Relaxed structures from a DFT study of interstitial C at the Si core of the basal 30° Shockley partial in SiC (P63mc)

They can include metastable forms and reference structures, such as a clean host or a free molecule. Learned potentials proposed many of the starting structures, and made any amorphous part.

The defect in the dipole's cell (C449Si448, charge -1, net moment 1 μB), relaxed in r2SCAN:
897
Lattice="19.1785 -20.1684 -0.681 18.2296 20.1684 0.7312 0 0 12.3107" pbc="T T T"
Si 11.867 0.264 0.042
C 19.046 -2.834 0.143
C 24.463 -2.809 0.141
Si 20.813 -2.2 0.11
C 15.39 -0.331 0.076
C 17.274 -17.959 0.206
Si 20.836 -17.334 0.205
C 20.894 -5.354 0.227
Si 19.104 -4.73 0.217
Si 15.486 -2.221 0.183
Si 26.265 -2.163 0.232
C 15.554 -15.438 0.292
C 20.888 -15.444 0.256
Si 19.113 -14.812 0.266
C 19.141 -12.916 0.293
C 24.502 -12.928 0.317
Si 15.585 -12.293 0.326
Si 20.925 -12.291 0.294
C 15.592 -10.407 0.323
C 20.932 -10.399 0.301
Si 17.369 -9.775 0.3
Si 22.715 -9.762 0.322
C 17.36 -7.882 0.278
C 22.705 -7.861 0.311
Si 15.582 -7.264 0.293
Si 20.918 -7.244 0.276
C 15.56 -5.378 0.264
Si 13.78 -4.758 0.306
Si 24.489 -4.705 0.263
C 13.738 -2.865 0.27
Si 10.25 -2.32 0.335
C 13.806 -12.907 0.363
C 10.258 -10.394 0.423
C 26.289 -10.406 0.389
Si 12.037 -9.779 0.373
C 12.034 -7.896 0.352
Si 10.254 -7.289 0.414
Si 26.288 -7.231 0.412
C 10.25 -5.416 0.419
C 26.287 -5.339 0.393
Si 28.075 -9.773 0.463
C 28.075 -7.87 0.496
Si 8.481 -4.787 0.496
C 8.488 -2.908 0.537
C 31.707 -5.366 0.631
Si 29.937 -4.713 0.595
Si 8.668 0.247 0.594
C 3.226 -2.846 0.677
Si 5.002 -2.223 0.657
C 30.069 -2.827 0.753
Si 31.829 -2.202 0.769
C 5.077 -0.328 0.755
Si 3.328 0.311 0.787
C 31.912 -0.301 0.878
Si 30.169 0.335 0.949
Si 35.429 0.318 0.86
C 3.427 2.202 0.882
Si 7.051 2.787 0.942
C 8.848 2.114 0.991
C 30.212 2.238 1.039
Si 33.741 2.84 0.975
C 7.09 4.684 1
Si 5.303 5.338 0.969
Si 7.112 7.861 1.045
Si 28.485 2.957 1.133
Si 10.697 5.297 1.125
Si 32.017 5.369 1.072
C 10.691 7.209 1.13
C 28.492 4.818 1.154
Si 26.712 5.414 1.225
C 26.71 7.293 1.222
Si 12.474 7.85 1.212
Si 28.489 7.899 1.166
C 12.47 9.745 1.228
Si 24.928 10.396 1.223
C 24.932 12.278 1.221
C 25 2.241 1.283
Si 23.225 2.859 1.344
C 12.496 4.682 1.259
C 17.863 4.725 1.35
C 23.183 4.749 1.305
Si 16.076 5.348 1.324
Si 21.405 5.369 1.33
C 16.053 7.243 1.285
C 21.385 7.262 1.303
Si 17.829 7.874 1.303
Si 23.155 7.893 1.276
C 17.821 9.762 1.296
C 23.151 9.774 1.262
Si 14.254 10.384 1.271
Si 19.599 10.397 1.293
C 14.267 12.281 1.297
C 19.61 12.289 1.304
Si 12.488 12.913 1.268
Si 17.834 12.912 1.318
Si 23.162 12.906 1.27
C 23.179 14.79 1.305
Si 21.415 15.429 1.345
Si 25.085 0.335 1.381
C 14.338 2.188 1.415
C 19.7 2.215 1.407
Si 12.523 2.785 1.351
Si 17.914 2.836 1.413
C 17.866 14.801 1.355
Si 16.095 15.435 1.363
C 16.16 17.33 1.437
Si 17.938 17.961 1.44
C 23.344 -0.303 1.482
Si 19.8 0.32 1.509
C 18.013 19.857 1.513
Si 23.511 -2.189 1.647
C 18.051 -0.322 1.556
Si 14.448 0.297 1.591
C 19.934 -17.961 1.732
C 16.386 -2.848 1.72
C 21.73 -2.824 1.665
Si 18.142 -2.211 1.668
C 12.66 -0.353 1.689
Si 18.167 -17.332 1.753
C 18.216 -15.442 1.801
Si 16.446 -14.81 1.831
Si 21.792 -14.817 1.803
C 21.818 -12.919 1.831
Si 18.251 -12.293 1.836
C 18.259 -10.405 1.838
Si 20.038 -9.77 1.836
C 14.694 -7.884 1.842
C 20.028 -7.875 1.816
Si 18.246 -7.255 1.809
C 18.221 -5.368 1.768
C 23.582 -5.339 1.803
Si 16.439 -4.742 1.783
Si 21.783 -4.72 1.757
C 27.228 -2.739 1.845
Si 12.825 -2.236 1.802
C 16.471 -12.916 1.856
Si 12.924 -12.281 1.912
Si 23.606 -12.296 1.853
C 12.928 -10.401 1.904
C 23.608 -10.401 1.869
Si 14.702 -9.776 1.864
Si 25.393 -9.767 1.921
C 25.384 -7.865 1.931
Si 12.914 -7.27 1.879
Si 23.598 -7.234 1.857
C 12.893 -5.382 1.862
Si 11.114 -4.761 1.941
Si 27.203 -4.666 1.926
C 11.066 -2.834 1.948
Si 9.366 -9.778 1.97
C 9.364 -7.901 1.959
Si 7.592 -7.279 2.02
C 7.601 -5.403 2.045
Si 28.971 -7.228 2.055
C 28.989 -5.326 2.086
Si 5.842 -4.752 2.109
Si 7.667 -2.26 2.119
Si 32.602 -4.726 2.198
C 5.88 -2.858 2.169
Si 2.355 -2.21 2.23
Si 29.084 -2.172 2.216
C 7.828 -0.368 2.197
C 32.684 -2.832 2.3
Si 34.462 -2.205 2.311
C 2.426 -0.315 2.305
Si 0.672 0.317 2.333
Si 6.027 0.287 2.283
Si 27.638 0.537 2.337
C 34.539 -0.308 2.394
Si 32.777 0.325 2.437
C 6.127 2.174 2.45
Si 4.345 2.819 2.437
C 29.28 -0.297 2.485
C 32.852 2.217 2.514
C 4.395 4.712 2.493
Si 9.781 2.727 2.621
Si 31.095 2.855 2.579
C 9.791 4.644 2.629
C 31.127 4.747 2.618
Si 8.001 5.309 2.564
C 8.008 7.22 2.59
C 27.619 2.361 2.693
Si 29.371 5.412 2.687
C 29.377 7.292 2.696
Si 9.794 7.848 2.66
C 9.79 9.75 2.691
Si 25.851 2.912 2.796
C 25.828 4.788 2.779
Si 13.394 5.328 2.8
Si 24.055 5.394 2.828
C 13.376 7.227 2.766
C 18.721 7.253 2.848
C 24.044 7.28 2.812
Si 15.155 7.864 2.814
Si 20.494 7.883 2.841
Si 25.819 7.9 2.767
C 15.148 9.755 2.815
C 20.488 9.768 2.829
C 25.817 9.775 2.753
Si 11.573 10.39 2.757
Si 16.929 10.392 2.834
Si 22.264 10.4 2.807
C 11.577 12.294 2.79
C 22.272 12.289 2.812
Si 15.161 12.912 2.847
Si 20.5 12.913 2.844
C 26.042 -0.254 2.944
C 11.606 2.134 2.894
C 22.351 2.229 2.899
Si 15.236 2.823 2.942
Si 20.573 2.846 2.93
C 15.189 4.711 2.864
C 20.525 4.735 2.88
Si 18.744 5.359 2.881
C 16.941 12.287 2.852
C 15.196 14.801 2.888
C 20.525 14.799 2.879
Si 18.757 15.434 2.904
Si 22.44 0.332 3.004
C 17.032 2.205 2.961
C 18.808 17.328 2.969
C 15.397 -0.336 3.119
C 20.689 -0.312 3.061
Si 17.142 0.309 3.071
C 19.038 -2.836 3.217
C 24.44 -2.791 3.225
Si 15.486 -2.225 3.247
Si 20.803 -2.201 3.18
C 17.273 -17.959 3.286
Si 20.837 -17.335 3.282
C 20.889 -15.444 3.333
Si 19.113 -14.812 3.344
C 15.56 -5.379 3.338
C 20.889 -5.357 3.303
Si 19.1 -4.731 3.293
Si 24.478 -4.694 3.34
C 13.738 -2.87 3.326
Si 26.24 -2.125 3.259
Si 11.79 0.253 3.291
C 15.554 -15.438 3.371
C 13.807 -12.908 3.441
C 19.141 -12.916 3.371
C 24.499 -12.925 3.395
Si 15.585 -12.293 3.402
Si 20.925 -12.292 3.371
C 15.592 -10.407 3.398
C 20.93 -10.401 3.379
Si 12.038 -9.778 3.449
Si 17.369 -9.775 3.376
Si 22.713 -9.766 3.4
C 12.034 -7.896 3.43
C 17.361 -7.882 3.354
C 22.701 -7.867 3.389
Si 15.582 -7.264 3.37
Si 20.916 -7.247 3.353
C 26.277 -5.313 3.44
Si 13.782 -4.761 3.378
C 10.258 -10.392 3.501
C 26.289 -10.409 3.469
Si 28.072 -9.768 3.54
Si 10.254 -7.29 3.482
Si 26.283 -7.218 3.477
C 10.249 -5.419 3.489
C 28.068 -7.859 3.572
Si 8.478 -4.793 3.584
C 8.475 -2.919 3.647
Si 10.229 -2.318 3.596
C 31.681 -5.353 3.706
Si 29.9 -4.697 3.67
C 3.229 -2.846 3.749
Si 5.004 -2.223 3.727
C 29.948 -2.805 3.774
Si 31.759 -2.194 3.831
C 5.087 -0.328 3.798
Si 3.333 0.311 3.844
Si 8.594 0.262 3.843
Si 35.428 0.317 3.942
C 31.866 -0.296 3.964
Si 30.101 0.341 4.037
C 3.43 2.201 3.957
Si 7.037 2.803 4.028
Si 5.3 5.343 4.048
C 8.813 2.138 4.088
C 30.204 2.235 4.119
Si 33.74 2.84 4.056
C 7.083 4.694 4.08
Si 7.112 7.859 4.124
C 10.217 -0.509 4.158
Si 28.472 2.922 4.22
C 28.486 4.801 4.235
Si 10.699 5.297 4.2
Si 32.017 5.368 4.151
C 10.691 7.21 4.207
Si 28.488 7.903 4.243
C 12.502 4.686 4.33
Si 26.713 5.415 4.301
C 26.71 7.295 4.298
Si 12.474 7.852 4.29
C 12.467 9.751 4.305
C 23.151 9.776 4.339
Si 14.251 10.389 4.349
Si 24.929 10.398 4.3
C 24.932 12.28 4.298
Si 12.475 12.924 4.346
Si 23.162 12.907 4.346
Si 25.098 0.378 4.442
C 24.989 2.27 4.353
Si 12.536 2.795 4.423
Si 23.217 2.868 4.417
C 17.86 4.724 4.428
C 23.178 4.757 4.381
Si 16.074 5.347 4.402
Si 21.402 5.374 4.406
C 16.052 7.243 4.363
C 21.383 7.265 4.38
Si 17.827 7.875 4.381
Si 23.154 7.896 4.353
C 17.82 9.763 4.374
Si 19.599 10.398 4.371
C 14.258 12.288 4.374
C 19.609 12.29 4.382
Si 17.833 12.913 4.397
C 17.863 14.802 4.434
C 23.18 14.79 4.377
Si 16.091 15.436 4.443
Si 21.416 15.43 4.421
C 23.343 -0.285 4.541
C 14.355 2.189 4.487
C 19.695 2.216 4.484
Si 17.91 2.834 4.49
C 16.152 17.33 4.52
Si 17.934 17.961 4.522
C 18.029 -0.321 4.634
Si 19.784 0.319 4.583
C 18.012 19.858 4.594
C 21.704 -2.821 4.733
Si 18.131 -2.211 4.743
Si 23.471 -2.175 4.708
C 12.845 -0.369 4.745
Si 14.534 0.296 4.653
C 19.937 -17.961 4.81
Si 18.169 -17.333 4.831
C 18.218 -5.367 4.845
Si 21.776 -4.718 4.831
C 16.373 -2.845 4.798
C 27.184 -2.731 4.829
C 18.217 -15.442 4.879
Si 16.446 -14.81 4.909
Si 21.789 -14.812 4.882
C 16.471 -12.915 4.934
C 21.817 -12.915 4.909
Si 18.251 -12.293 4.914
Si 23.606 -12.294 4.932
C 18.259 -10.404 4.916
C 23.608 -10.399 4.948
Si 14.707 -9.781 4.942
Si 20.038 -9.77 4.914
C 14.705 -7.897 4.92
C 20.027 -7.874 4.895
Si 18.245 -7.255 4.887
Si 23.595 -7.233 4.93
C 12.927 -5.421 4.939
C 23.57 -5.341 4.873
Si 16.433 -4.74 4.861
Si 12.872 -2.263 4.876
Si 12.924 -12.279 4.989
C 12.929 -10.4 4.981
Si 9.367 -9.774 5.049
Si 25.393 -9.761 4.996
C 9.367 -7.893 5.037
C 25.382 -7.856 5.002
Si 12.931 -7.29 4.957
Si 11.154 -4.84 5.015
Si 27.18 -4.653 4.983
C 11.166 -3.011 5.018
Si 7.591 -7.28 5.099
Si 28.963 -7.214 5.134
C 7.593 -5.407 5.126
C 28.969 -5.316 5.163
Si 5.832 -4.758 5.187
C 5.848 -2.871 5.249
Si 7.604 -2.252 5.201
Si 32.581 -4.72 5.275
Si 2.363 -2.21 5.307
Si 29.011 -2.159 5.314
C 7.616 -0.359 5.298
C 32.632 -2.828 5.364
Si 34.431 -2.205 5.382
C 2.445 -0.314 5.381
Si 0.68 0.316 5.41
Si 5.931 0.303 5.374
C 29.16 -0.267 5.542
C 34.529 -0.309 5.467
Si 32.767 0.32 5.507
C 6.103 2.188 5.53
Si 4.335 2.831 5.517
C 32.847 2.215 5.591
C 4.389 4.72 5.572
Si 8.003 5.311 5.641
Si 9.8 2.74 5.689
Si 31.09 2.851 5.655
C 9.797 4.652 5.706
C 31.125 4.746 5.694
C 8.009 7.221 5.669
Si 9.794 7.851 5.738
C 27.583 2.377 5.763
Si 29.37 5.416 5.757
C 13.374 7.228 5.844
C 29.377 7.294 5.771
Si 25.819 7.902 5.844
C 9.788 9.755 5.769
C 25.818 9.778 5.831
Si 11.57 10.397 5.835
C 10.245 -0.518 5.898
Si 25.831 2.943 5.862
C 15.187 4.711 5.945
C 25.82 4.809 5.855
Si 13.392 5.326 5.881
Si 24.048 5.404 5.905
C 18.72 7.255 5.925
C 24.041 7.288 5.889
Si 15.154 7.865 5.892
Si 20.493 7.885 5.918
C 15.145 9.757 5.892
C 20.488 9.77 5.906
Si 16.927 10.394 5.912
Si 22.265 10.402 5.884
C 11.569 12.302 5.868
C 16.936 12.289 5.93
C 22.273 12.29 5.889
Si 15.154 12.916 5.924
Si 20.501 12.914 5.921
C 25.92 -0.263 5.979
C 11.637 2.152 5.953
C 17.031 2.205 6.044
C 22.344 2.237 5.974
Si 15.233 2.822 6.023
Si 20.569 2.849 6.006
C 20.522 4.738 5.956
Si 18.742 5.361 5.958
C 15.183 14.807 5.964
C 20.526 14.8 5.956
Si 18.758 15.435 5.981
C 18.812 17.329 6.045
C 20.681 -0.311 6.13
Si 22.427 0.341 6.065
Si 27.579 0.551 6.126
Si 26.144 -2.137 6.218
C 15.39 -0.332 6.232
Si 11.868 0.263 6.198
Si 17.14 0.31 6.17
C 19.029 -2.836 6.291
C 24.367 -2.796 6.268
Si 15.487 -2.221 6.338
Si 20.788 -2.199 6.251
C 17.272 -17.959 6.361
Si 20.836 -17.333 6.361
C 15.552 -15.438 6.448
C 20.889 -15.443 6.412
Si 19.113 -14.811 6.422
C 19.141 -12.915 6.449
Si 20.926 -12.29 6.449
C 17.361 -7.881 6.434
Si 15.582 -7.264 6.449
Si 20.917 -7.245 6.431
C 15.56 -5.378 6.419
C 20.89 -5.355 6.381
Si 19.099 -4.73 6.371
Si 24.459 -4.692 6.408
C 13.739 -2.865 6.425
C 13.805 -12.908 6.519
C 24.502 -12.926 6.473
Si 15.584 -12.293 6.481
C 15.592 -10.407 6.479
C 20.932 -10.399 6.457
C 26.288 -10.4 6.547
Si 12.037 -9.778 6.528
Si 17.369 -9.775 6.455
Si 22.714 -9.761 6.479
C 12.034 -7.895 6.508
C 22.704 -7.861 6.469
Si 26.279 -7.206 6.549
C 26.26 -5.311 6.504
Si 13.781 -4.758 6.461
Si 10.25 -2.32 6.491
C 10.258 -10.393 6.578
Si 28.071 -9.759 6.618
Si 10.254 -7.289 6.57
C 10.251 -5.416 6.574
C 28.064 -7.849 6.651
Si 8.481 -4.787 6.651
C 8.488 -2.908 6.692
Si 8.668 0.247 6.749
C 31.67 -5.347 6.785
Si 29.882 -4.662 6.752
C 3.228 -2.846 6.833
Si 5.003 -2.223 6.812
C 29.885 -2.789 6.887
Si 31.705 -2.203 6.917
C 5.077 -0.328 6.91
Si 3.329 0.312 6.942
C 31.871 -0.303 7.03
Si 35.423 0.317 7.014
C 3.428 2.202 7.037
Si 30.119 0.314 7.11
C 8.848 2.114 7.147
Si 7.051 2.788 7.098
Si 33.737 2.839 7.131
Si 5.304 5.339 7.125
C 30.193 2.231 7.192
C 7.09 4.685 7.156
Si 32.015 5.367 7.228
Si 7.112 7.865 7.202
Si 28.473 2.965 7.287
C 28.488 4.826 7.309
Si 10.698 5.298 7.281
C 10.69 7.212 7.286
Si 28.488 7.9 7.321
C 24.972 2.299 7.417
C 12.496 4.682 7.414
Si 26.708 5.419 7.38
C 16.053 7.244 7.44
C 26.708 7.298 7.377
Si 12.472 7.855 7.367
Si 23.153 7.897 7.432
C 12.465 9.755 7.382
C 23.151 9.776 7.417
Si 14.249 10.392 7.426
Si 19.599 10.398 7.448
Si 24.928 10.397 7.379
C 24.932 12.279 7.377
Si 12.469 12.933 7.425
Si 23.162 12.906 7.426
Si 25.012 0.417 7.489
Si 12.523 2.785 7.506
Si 23.206 2.883 7.492
C 17.862 4.725 7.505
C 23.171 4.767 7.459
Si 16.076 5.349 7.479
Si 21.397 5.378 7.484
C 21.381 7.268 7.458
Si 17.828 7.875 7.458
C 17.821 9.764 7.45
C 14.254 12.291 7.452
C 19.609 12.291 7.459
Si 17.832 12.914 7.473
C 17.861 14.803 7.509
C 23.179 14.79 7.46
Si 16.088 15.437 7.516
Si 21.416 15.429 7.5
C 23.299 -0.283 7.619
C 14.338 2.188 7.571
C 19.701 2.217 7.564
Si 17.914 2.836 7.569
C 16.146 17.331 7.583
Si 17.93 17.962 7.591
C 27.05 -2.722 7.71
C 18.05 -0.322 7.713
Si 14.45 0.297 7.747
Si 19.798 0.321 7.665
C 18.009 19.858 7.667
C 21.682 -2.821 7.809
Si 18.142 -2.211 7.825
Si 23.434 -2.173 7.768
C 12.661 -0.353 7.845
C 19.934 -17.96 7.887
Si 18.167 -17.332 7.906
C 18.222 -5.366 7.925
Si 16.439 -4.741 7.94
Si 21.775 -4.715 7.913
C 16.387 -2.848 7.878
C 18.216 -15.441 7.956
Si 16.445 -14.81 7.985
Si 21.793 -14.815 7.959
C 16.471 -12.916 8.011
C 21.82 -12.916 7.987
Si 18.252 -12.292 7.992
Si 23.608 -12.29 8.009
C 18.26 -10.403 7.994
C 23.611 -10.393 8.026
Si 14.702 -9.775 8.02
Si 20.039 -9.768 7.992
C 14.694 -7.884 7.997
C 20.029 -7.872 7.974
Si 12.914 -7.27 8.035
Si 18.247 -7.254 7.965
Si 23.598 -7.222 8.012
C 12.894 -5.382 8.018
C 23.577 -5.328 7.961
Si 27.154 -4.6 8.037
Si 12.827 -2.236 7.958
Si 12.923 -12.281 8.067
C 12.928 -10.401 8.059
Si 9.366 -9.778 8.126
Si 25.396 -9.75 8.077
C 9.364 -7.901 8.114
C 25.389 -7.835 8.087
Si 11.114 -4.761 8.096
C 11.067 -2.834 8.104
Si 7.592 -7.279 8.176
Si 28.958 -7.197 8.213
C 7.601 -5.403 8.201
C 28.958 -5.29 8.246
Si 5.842 -4.752 8.264
Si 32.59 -4.724 8.345
C 5.88 -2.858 8.325
Si 7.667 -2.26 8.275
C 32.656 -2.831 8.423
Si 2.354 -2.21 8.383
Si 34.44 -2.205 8.447
C 7.828 -0.368 8.353
Si 6.027 0.287 8.438
C 2.425 -0.315 8.459
C 34.528 -0.308 8.543
Si 0.671 0.317 8.485
Si 27.606 0.56 8.475
Si 28.84 -2.149 8.627
Si 32.761 0.32 8.584
C 6.127 2.174 8.605
Si 4.345 2.82 8.592
C 4.396 4.713 8.649
C 29.236 -0.276 8.662
C 32.845 2.215 8.665
Si 31.086 2.849 8.729
Si 8.001 5.311 8.719
C 8.008 7.222 8.745
C 27.602 2.379 8.845
Si 9.78 2.727 8.776
C 9.791 4.645 8.784
C 31.123 4.744 8.772
Si 29.368 5.411 8.843
Si 9.793 7.853 8.814
C 9.787 9.757 8.845
Si 25.838 2.92 8.949
C 25.821 4.796 8.935
C 13.376 7.229 8.919
C 29.376 7.292 8.853
Si 25.818 7.901 8.924
C 25.817 9.776 8.909
Si 11.568 10.399 8.912
C 11.566 12.306 8.947
C 25.94 -0.139 8.993
C 11.606 2.134 9.049
C 15.189 4.712 9.019
C 20.523 4.738 9.036
Si 13.394 5.329 8.954
Si 18.743 5.36 9.037
Si 24.05 5.399 8.984
C 18.72 7.254 9.003
C 24.041 7.284 8.967
Si 15.155 7.865 8.968
Si 20.493 7.884 8.997
C 15.147 9.756 8.967
C 20.488 9.77 8.985
Si 16.928 10.393 8.988
Si 22.264 10.401 8.963
C 16.939 12.288 9.006
C 22.272 12.289 8.967
Si 15.158 12.914 9
Si 20.5 12.913 8.999
C 15.19 14.803 9.038
C 20.524 14.799 9.033
Si 26.033 -1.992 9.061
C 17.034 2.205 9.118
C 22.352 2.237 9.058
Si 15.237 2.823 9.098
Si 20.573 2.848 9.088
Si 18.756 15.434 9.056
C 18.806 17.328 9.118
C 20.689 -0.309 9.223
Si 17.145 0.309 9.229
Si 22.436 0.34 9.162
C 24.352 -2.768 9.336
Si 20.804 -2.197 9.345
C 15.399 -0.336 9.277
C 17.272 -17.959 9.437
Si 20.837 -17.334 9.436
C 19.04 -2.834 9.38
Si 15.488 -2.224 9.405
Si 11.79 0.253 9.446
C 15.553 -15.438 9.524
C 20.889 -15.443 9.488
Si 19.113 -14.811 9.499
C 19.142 -12.915 9.526
Si 20.926 -12.29 9.526
C 20.932 -10.398 9.534
Si 17.369 -9.775 9.532
C 17.361 -7.882 9.51
C 22.704 -7.86 9.547
Si 15.582 -7.264 9.526
Si 20.918 -7.242 9.511
C 15.561 -5.378 9.494
C 20.892 -5.351 9.464
Si 13.782 -4.761 9.534
Si 19.102 -4.729 9.452
Si 24.481 -4.665 9.495
C 13.74 -2.869 9.483
C 13.806 -12.908 9.595
C 24.5 -12.923 9.55
Si 15.585 -12.293 9.557
C 15.592 -10.407 9.553
C 26.289 -10.402 9.623
Si 12.037 -9.779 9.604
Si 22.715 -9.76 9.556
C 12.034 -7.896 9.585
Si 10.254 -7.29 9.638
Si 26.291 -7.182 9.637
C 10.249 -5.419 9.645
C 26.296 -5.246 9.619
C 10.257 -10.393 9.657
Si 28.071 -9.761 9.693
C 28.069 -7.852 9.729
Si 8.478 -4.793 9.74
Si 29.926 -4.693 9.83
C 8.475 -2.919 9.803
Si 10.229 -2.318 9.751
C 31.698 -5.367 9.86
C 3.227 -2.846 9.903
Si 5.003 -2.223 9.881
C 30.064 -2.829 9.985
Si 31.801 -2.202 9.987
C 5.086 -0.328 9.953
Si 3.332 0.311 9.999
Si 8.594 0.262 9.998
C 27.455 -2.268 10.061
C 31.874 -0.298 10.119
Si 35.428 0.317 10.09
C 3.43 2.201 10.111
Si 30.101 0.336 10.191
C 8.813 2.138 10.243
Si 7.037 2.803 10.183
Si 33.738 2.84 10.205
C 7.082 4.695 10.235
Si 5.3 5.344 10.203
C 10.217 -0.509 10.313
C 30.204 2.233 10.276
Si 32.017 5.368 10.303
Si 7.112 7.863 10.278
Si 28.471 2.916 10.371
C 28.484 4.797 10.392
Si 10.699 5.298 10.355
C 10.691 7.21 10.36
Si 12.474 7.852 10.442
Si 28.487 7.901 10.4
C 24.996 2.263 10.52
C 12.502 4.687 10.485
C 23.18 4.754 10.538
Si 26.711 5.409 10.458
C 16.052 7.242 10.518
C 21.384 7.264 10.536
C 26.709 7.292 10.455
Si 17.828 7.874 10.536
Si 23.154 7.895 10.51
C 12.469 9.749 10.456
C 17.821 9.762 10.528
C 23.151 9.775 10.495
Si 14.254 10.386 10.502
Si 19.599 10.397 10.526
Si 24.928 10.397 10.456
C 14.265 12.282 10.528
C 19.61 12.29 10.537
C 24.932 12.28 10.453
Si 12.484 12.918 10.501
Si 23.162 12.907 10.501
C 23.179 14.79 10.533
Si 25.109 0.363 10.594
C 14.355 2.19 10.642
C 19.699 2.216 10.643
Si 12.536 2.795 10.577
Si 17.913 2.834 10.648
Si 23.224 2.864 10.578
C 17.862 4.724 10.584
Si 16.075 5.347 10.557
Si 21.404 5.372 10.563
Si 17.833 12.913 10.55
C 17.864 14.801 10.587
Si 16.092 15.435 10.592
Si 21.415 15.43 10.575
C 23.354 -0.282 10.707
Si 19.792 0.32 10.747
C 16.151 17.33 10.659
Si 17.932 17.961 10.668
C 18.011 19.857 10.745
C 18.035 -0.32 10.794
Si 14.534 0.296 10.809
C 21.728 -2.816 10.904
Si 18.138 -2.21 10.905
Si 23.504 -2.165 10.879
C 12.845 -0.368 10.9
C 19.937 -17.962 10.964
Si 18.168 -17.333 10.984
C 18.217 -15.442 11.034
Si 21.79 -14.812 11.037
Si 18.245 -7.254 11.043
C 18.219 -5.365 11.003
C 23.583 -5.327 11.034
Si 16.434 -4.739 11.018
Si 21.785 -4.712 10.993
C 16.378 -2.844 10.957
Si 12.871 -2.263 11.031
Si 16.445 -14.81 11.063
C 16.471 -12.915 11.089
C 21.818 -12.914 11.064
Si 12.924 -12.28 11.144
Si 18.251 -12.292 11.069
Si 23.607 -12.292 11.087
C 12.929 -10.401 11.137
C 18.259 -10.404 11.071
C 23.611 -10.396 11.103
Si 14.707 -9.781 11.097
Si 20.038 -9.769 11.069
C 14.705 -7.897 11.075
C 20.028 -7.873 11.051
Si 12.93 -7.29 11.112
Si 23.601 -7.224 11.087
C 12.927 -5.422 11.095
Si 9.367 -9.775 11.204
Si 25.396 -9.755 11.15
C 9.367 -7.894 11.193
C 25.39 -7.843 11.159
Si 11.154 -4.84 11.17
Si 27.258 -4.728 11.219
C 11.166 -3.011 11.173
Si 7.59 -7.281 11.255
Si 28.991 -7.248 11.29
C 7.593 -5.408 11.281
C 29.028 -5.373 11.326
Si 5.832 -4.758 11.342
Si 32.605 -4.727 11.423
C 5.847 -2.871 11.404
C 27.491 -2.873 11.373
Si 7.604 -2.252 11.356
C 32.694 -2.833 11.52
Si 2.361 -2.21 11.46
Si 29.211 -2.194 11.548
Si 34.465 -2.206 11.535
C 7.616 -0.359 11.453
C 2.444 -0.314 11.535
Si 5.93 0.303 11.529
C 34.543 -0.308 11.62
Si 0.68 0.315 11.563
C 29.219 -0.288 11.731
Si 32.784 0.324 11.652
C 6.102 2.188 11.685
C 32.853 2.218 11.743
Si 4.334 2.831 11.672
C 4.389 4.72 11.726
Si 9.799 2.74 11.844
Si 31.096 2.855 11.804
C 31.128 4.747 11.849
Si 8.003 5.311 11.796
C 8.009 7.221 11.822
C 27.6 2.35 11.922
C 9.797 4.652 11.86
Si 29.371 5.413 11.911
C 29.378 7.292 11.927
Si 9.794 7.849 11.891
C 9.791 9.752 11.921
Si 25.845 2.915 12.029
C 25.825 4.79 12.016
Si 13.392 5.325 12.036
C 13.374 7.226 11.998
C 24.044 7.281 12.045
Si 15.155 7.862 12.046
Si 25.819 7.9 12
C 15.148 9.753 12.046
C 25.818 9.776 11.986
Si 11.579 10.383 11.99
Si 22.265 10.401 12.04
C 11.591 12.279 12.025
C 22.273 12.29 12.045
C 10.244 -0.518 12.053
C 25.975 -0.315 12.134
C 11.637 2.153 12.108
C 22.355 2.23 12.137
C 15.188 4.711 12.1
C 20.527 4.735 12.113
Si 18.745 5.359 12.114
Si 24.054 5.394 12.062
C 18.722 7.253 12.08
Si 20.495 7.882 12.074
C 20.489 9.768 12.062
Si 16.929 10.391 12.066
C 16.942 12.285 12.084
Si 15.163 12.91 12.078
Si 20.501 12.913 12.076
C 15.199 14.799 12.118
C 20.526 14.8 12.111
Si 18.758 15.434 12.135
Si 22.454 0.334 12.235
C 17.031 2.205 12.199
Si 15.233 2.822 12.178
Si 20.576 2.846 12.166
C 18.81 17.329 12.197
C 20.701 -0.311 12.295
Si 17.14 0.31 12.326
Si 27.617 0.519 12.284
